Mn2Co3In (P-3m1)

This crystal was modelled from Mn2Co3Ga (P-3m1; itself a constructed crystal) by replacing Ga by In.

Method
We optimised the atoms and lattice with plane-wave PBEsol in VASP, keeping the symmetry. We then ran r2SCAN (GPAW) on the result. For comparison we relaxed it with the machine-learned potential MACE-MPA-0.

Computing times, on virtual CPUs of a shared Intel Xeon server
Method | k-points | One run
PBEsol (VASP) | 9×9×3 | not given
r2SCAN (GPAW) | 9×9×3 | 10 min on 8 CPUs
MACE-MPA-0 | n/a | under 1 s on 1 CPU
PBEsol+DMFT (w2dynamics) | 10×10×4 | not given
One run is the wall time to compute the 12-atom cell from scratch, at fixed geometry with those k-points, plus any analysis of its bands, orbitals and charges, which differs between methods. DMFT's k-points and times are for primitive cells, which can have fewer atoms, and one run covers its bands and all the iterations of its loop.

The formation energy's elemental references include antiferromagnetic fcc Mn. The density of states is a broadened average over interpolated bands, and can be 20% or more from the value at the Fermi level itself. The spins were started parallel, and another order may lie lower.

Structure
The crystal is trigonal (P-3m1). Its primitive cell in extended XYZ format, in Å:
12
Lattice="4.0819 0 0 -2.041 3.535 0 0 0 10.1098" pbc="T T T"
Mn 0 0 0
Mn 0 0 5.055
Mn 0 2.357 1.64
Mn 2.041 1.178 8.47
Co 0 0 2.34
Co 0 0 7.77
Co 0 2.357 4.232
Co 2.041 1.178 5.878
Co 0 2.357 9.38
Co 2.041 1.178 0.73
In 0 2.357 6.79
In 2.041 1.178 3.319

Properties
Property | PBEsol | MACE-MPA-0 | r2SCAN
Formation energy (eV/atom) | 0.055 | 0.033 | n/a
Spin moment per atom (μB) | 1.35 | n/a | 1.52
Volume per atom (Å³) | 12.16 | 13.02 | n/a
Bulk modulus (GPa) | n/a | 154 | n/a
Density of states within 0.4 eV of E_F (states/eV per atom) | 0.83 | n/a | 0.88

It has no band gap in PBEsol, and the states at the Fermi level are mainly Co d and Mn d. In Quantum ESPRESSO, PBEsol gives a density of states within 0.4 eV of E_F of 0.94 states/eV per atom. Dynamical mean-field theory (PBEsol+DMFT in w2dynamics; U = 7.3 eV and J = 0.88 eV on Co d; U = 6 eV and J = 0.76 eV on Mn d) describes the paramagnet at 600 K. Such results depend on U and J. The paramagnet is a bad metal, in which d electrons of Mn scatter too strongly to form quasiparticles, so it has no mass enhancement. It has unscreened d moments of up to 3.4 μB.

Stability
At 0 K, MACE-MPA-0 finds no imaginary vibration in a supercell of 48 atoms. In PBEsol it is unstable against its elements.